Relaxed structures: LaY2Ni4Zn2

In LaY2Ni4Zn2, one La atom in 4 was replaced by Sm or Gd. All runs used one cell of 36 atoms, in which the atoms and the lattice relaxed.

LaY2Ni4Zn2 (C2/m), relaxed in PBEsol:
{"group": "C2/m", "cell": {"a": 9.642, "b": 4.112, "c": 8.066, "beta": 97.83}, "sites": [["La", "2a", 0, 0, 0], ["Ni", "4i", 0.0837, 0, 0.6301], ["Ni", "4i", 0.2372, 0.5, 0.0859], ["Y", "4i", 0.1268, 0.5, 0.383], ["Zn", "4i", 0.1807, 0.5, 0.774]]}

LaY2Ni4Zn2 (C2/m), relaxed in HSE06:
{"group": "C2/m", "cell": {"a": 9.665, "b": 4.164, "c": 8.239, "beta": 96.69}, "sites": [["La", "2a", 0, 0, 0], ["Ni", "4i", 0.0849, 0, 0.6296], ["Ni", "4i", 0.2344, 0.5, 0.0879], ["Y", "4i", 0.1273, 0.5, 0.3834], ["Zn", "4i", 0.1813, 0.5, 0.7778]]}

LaY2Ni4Zn2 (C2/m), relaxed in HSEsol:
{"group": "C2/m", "cell": {"a": 9.548, "b": 4.121, "c": 8.133, "beta": 96.79}, "sites": [["La", "2a", 0, 0, 0], ["Ni", "4i", 0.0849, 0, 0.6303], ["Ni", "4i", 0.2351, 0.5, 0.0881], ["Y", "4i", 0.1272, 0.5, 0.3834], ["Zn", "4i", 0.1813, 0.5, 0.7778]]}

Gd substituting for La in LaY2Ni4Zn2 (C2/m), 1 in 4, spin-polarized, relaxed in PBEsol:
{"group": "C2/m", "cell": {"a": 16.133, "b": 8.204, "c": 9.602, "beta": 97.95}, "sites": [["Gd", "2a", 0, 0, 0], ["La", "2b", 0, 0.5, 0], ["La", "4h", 0, 0.2499, 0.5], ["Ni", "4i", 0.0428, 0.5, 0.7365], ["Ni", "4i", 0.0429, 0, 0.7392], ["Ni", "4i", 0.1836, 0, 0.9168], ["Ni", "4i", 0.1854, 0.5, 0.9168], ["Ni", "8j", 0.0423, 0.2489, 0.2337], ["Ni", "8j", 0.1847, 0.2498, 0.4162], ["Y", "4i", 0.1912, 0.5, 0.6273], ["Y", "4i", 0.1915, 0, 0.6268], ["Y", "8j", 0.1904, 0.2487, 0.1257], ["Zn", "4i", 0.1127, 0.5, 0.3186], ["Zn", "4i", 0.1127, 0, 0.3168], ["Zn", "8j", 0.1127, 0.2497, 0.8204]]}

Gd substituting for La in LaY2Ni4Zn2 (C2/m), 1 in 4, spin-polarized, relaxed in r2SCAN:
{"group": "C2/m", "cell": {"a": 16.276, "b": 8.272, "c": 9.7, "beta": 97.91}, "sites": [["Gd", "2a", 0, 0, 0], ["La", "2b", 0, 0.5, 0], ["La", "4h", 0, 0.2499, 0.5], ["Ni", "4i", 0.043, 0.5, 0.7382], ["Ni", "4i", 0.0431, 0, 0.7403], ["Ni", "4i", 0.1833, 0, 0.916], ["Ni", "4i", 0.1855, 0.5, 0.9161], ["Ni", "8j", 0.0423, 0.2488, 0.2351], ["Ni", "8j", 0.1848, 0.2499, 0.4155], ["Y", "4i", 0.1913, 0.5, 0.6273], ["Y", "4i", 0.1918, 0, 0.6266], ["Y", "8j", 0.1903, 0.2484, 0.1252], ["Zn", "4i", 0.1123, 0.5, 0.3181], ["Zn", "4i", 0.1124, 0, 0.3161], ["Zn", "8j", 0.1124, 0.2495, 0.82]]}

Gd substituting for La in LaY2Ni4Zn2 (C2/m), 1 in 4, spin-polarized, relaxed in HSE06:
{"group": "C2/m", "cell": {"a": 16.489, "b": 8.305, "c": 9.624, "beta": 96.82}, "sites": [["Gd", "2a", 0, 0, 0], ["La", "2b", 0, 0.5, 0], ["La", "4h", 0, 0.2498, 0.5], ["Ni", "4i", 0.0439, 0, 0.736], ["Ni", "4i", 0.044, 0.5, 0.7338], ["Ni", "4i", 0.1839, 0, 0.9155], ["Ni", "4i", 0.1857, 0.5, 0.9158], ["Ni", "8j", 0.0434, 0.249, 0.2313], ["Ni", "8j", 0.1851, 0.25, 0.4152], ["Y", "4i", 0.1914, 0.5, 0.6279], ["Y", "4i", 0.1919, 0, 0.6275], ["Y", "8j", 0.1904, 0.2483, 0.126], ["Zn", "4i", 0.1107, 0.5, 0.3181], ["Zn", "4i", 0.1108, 0, 0.3167], ["Zn", "8j", 0.1107, 0.2495, 0.82]]}

Gd substituting for La in LaY2Ni4Zn2 (C2/m), 1 in 4, spin-polarized, relaxed in HSEsol:
{"group": "C2/m", "cell": {"a": 16.286, "b": 8.215, "c": 9.501, "beta": 96.92}, "sites": [["Gd", "2a", 0, 0, 0], ["La", "2b", 0, 0.5, 0], ["La", "4h", 0, 0.2497, 0.5], ["Ni", "4i", 0.0438, 0, 0.7365], ["Ni", "4i", 0.044, 0.5, 0.7344], ["Ni", "4i", 0.1835, 0, 0.9155], ["Ni", "4i", 0.1853, 0.5, 0.9156], ["Ni", "8j", 0.0434, 0.249, 0.232], ["Ni", "8j", 0.1847, 0.2499, 0.4152], ["Y", "4i", 0.1914, 0.5, 0.6278], ["Y", "4i", 0.1918, 0, 0.6274], ["Y", "8j", 0.1904, 0.2484, 0.1258], ["Zn", "4i", 0.1108, 0.5, 0.3182], ["Zn", "4i", 0.1109, 0, 0.3166], ["Zn", "8j", 0.1107, 0.2494, 0.8201]]}
